Relaxed point defects in Zn3N2 (Ia-3)

Each is one defect in a periodic cell, named by the atoms that it adds and removes. Nearby atoms may have rearranged, and its site needn't be the most stable one. Unless it was free, the lattice is the bulk crystal's, which may come from another functional.

One interstitial Li atom (LiN32Zn48), relaxed in r2SCAN with the lattice free:
81
Lattice="-9.7486 0.0102 -0.0102 0.0102 -9.7486 -0.0102 0.0102 0.0102 9.7486" pbc="T T T"
N 0.002 -9.737 0.024
N -7.291 -7.119 0
N -4.828 -4.913 0.017
N -2.459 -2.628 0.027
N -4.884 -0.016 0.005
Zn -6.298 -8.557 0.982
Zn -3.383 -6.1 0.981
Zn -1.459 -1.204 0.989
Zn -8.243 -3.636 1.138
Zn -0.962 -8.291 1.21
Zn -8.758 -6.284 1.179
Zn -3.883 -3.442 1.231
Zn -5.878 -1.469 1.186
Zn -3.658 -8.8 1.446
Zn -1.17 -3.918 1.404
Zn -6.044 -5.869 1.468
Zn -8.57 -0.951 1.457
N -4.853 -7.335 2.24
N -9.74 -2.441 2.23
N -2.61 -4.875 2.425
N -7.112 -0.02 2.433
N -7.468 -4.907 2.468
N -2.231 -0.013 2.455
N -9.715 -7.304 2.619
N -4.883 -2.441 2.634
Zn -8.53 -8.785 3.415
Zn -1.191 -5.871 3.402
Zn -3.676 -0.985 3.431
Zn -6.047 -3.917 3.452
Zn -5.825 -8.311 3.685
Zn -3.891 -6.336 3.677
Zn -8.788 -3.419 3.67
Zn -0.973 -1.458 3.678
Zn -1.427 -8.567 3.91
Zn -8.282 -6.111 3.891
Zn -3.406 -3.69 3.905
Zn -6.307 -1.214 3.892
N -0.005 -4.906 4.847
N -7.281 -7.514 4.892
N -2.426 -7.129 4.872
N -4.856 -4.884 4.893
N -7.301 -2.654 4.871
N -2.414 -2.262 4.889
N -9.734 -0.024 4.875
N -4.871 -0.021 4.89
Zn -3.402 -8.575 5.844
Zn -1.438 -3.72 5.82
Zn -8.274 -1.212 5.84
Zn -6.308 -6.066 5.887
Zn -8.757 -8.332 6.056
Zn -0.96 -6.358 6.063
Zn -8.509 -3.96 6.148
Zn -5.821 -3.424 6.081
Zn -3.872 -1.457 6.084
Zn -6.054 -8.771 6.316
Zn -3.648 -5.872 6.317
Zn -1.167 -1.028 6.338
N -4.86 -7.312 7.121
N -9.67 -2.494 7.168
N -2.211 -4.89 7.31
N -7.505 -0.002 7.32
N -2.615 -0.033 7.31
N -7.149 -4.82 7.363
N 0.002 -7.357 7.487
N -4.852 -2.451 7.524
Zn -1.202 -8.781 8.301
Zn -8.476 -6.017 8.252
Zn -3.651 -3.938 8.288
Zn -6.062 -0.971 8.293
Zn -3.876 -8.305 8.549
Li -8.464 -3.614 8.483
Zn -1.119 -3.393 8.505
Zn -8.81 -1.278 8.528
Zn -5.791 -6.337 8.579
Zn -8.259 -8.55 8.797
Zn -1.375 -6.069 8.777
Zn -6.129 -3.659 8.829
Zn -3.433 -1.197 8.786
N -2.396 -7.509 9.734
N -9.66 -4.81 9.679
N -7.344 -2.299 9.689
